Relaxed structures from a DFT study of one Hf atom on free-standing monolayer h-BN with a single B vacancy

They can include metastable forms and reference structures, such as a clean host or a free molecule. Learned potentials proposed many of the starting structures, and made any amorphous part.

A slab (B35HfN36, net moment 1 μB), relaxed in r2SCAN+rVV10:
72
Lattice="14.9964 0 0 -7.4982 12.9873 0 0 0 14" pbc="T T F"
B -0.002 8.658 5.95
B 7.496 0.003 6.047
N -2.504 5.775 6.04
N -0.002 5.775 6.041
N 2.501 5.775 6.041
B -1.253 6.494 6.006
B 1.249 6.494 6.005
B 3.749 6.493 6.046
B 11.243 6.493 6.048
N -3.75 7.933 6.039
N -1.252 7.937 5.957
N 1.248 7.937 5.955
N 3.747 7.933 6.035
B -2.501 8.657 6.005
B 2.498 8.657 6
N -2.499 10.1 6.04
N -0.002 10.102 5.955
N 2.496 10.1 6.032
B -1.25 10.824 6.005
B 1.247 10.824 6
N -1.248 12.268 6.041
N 1.244 12.268 6.035
N 7.496 1.445 6.088
B 6.245 2.166 6.131
B 8.747 2.166 6.128
N 6.247 3.608 6.127
N 8.746 3.608 6.124
B 4.997 4.327 6.131
B 7.496 4.329 6.116
B 9.995 4.327 6.128
N 4.999 5.771 6.087
N 7.496 5.772 6.123
N 9.994 5.771 6.086
B 6.248 6.494 6.126
B 8.744 6.494 6.127
B 5.01 0.002 6.163
B 9.983 0.002 6.154
N 4.995 1.445 6.202
N 9.998 1.445 6.195
N 3.748 3.606 6.202
N 11.245 3.606 6.197
B -0.002 4.342 6.202
B 2.505 4.34 6.163
B 12.488 4.34 6.16
N 6.249 7.938 6.193
N 8.744 7.938 6.195
B 4.992 8.647 6.153
B 10.001 8.647 6.158
B -3.74 10.817 6.2
B 3.737 10.817 6.19
B 3.745 2.163 6.316
B 11.248 2.163 6.309
N -1.263 3.632 6.276
N 1.259 3.633 6.279
B 7.496 8.662 6.307
N -4.985 10.08 6.273
N 4.982 10.08 6.265
N -3.724 12.263 6.276
N 3.721 12.263 6.266
N 2.5 1.445 6.562
N 12.493 1.444 6.555
B -1.265 2.23 6.605
B 1.261 2.23 6.608
N 7.496 10.098 6.552
B -6.201 10.779 6.602
B 6.196 10.779 6.598
B -4.938 12.966 6.606
B 4.934 12.966 6.599
N -0.002 1.652 6.978
N -6.07 12.161 6.975
N 6.065 12.161 6.97
Hf 7.494 12.985 8.05
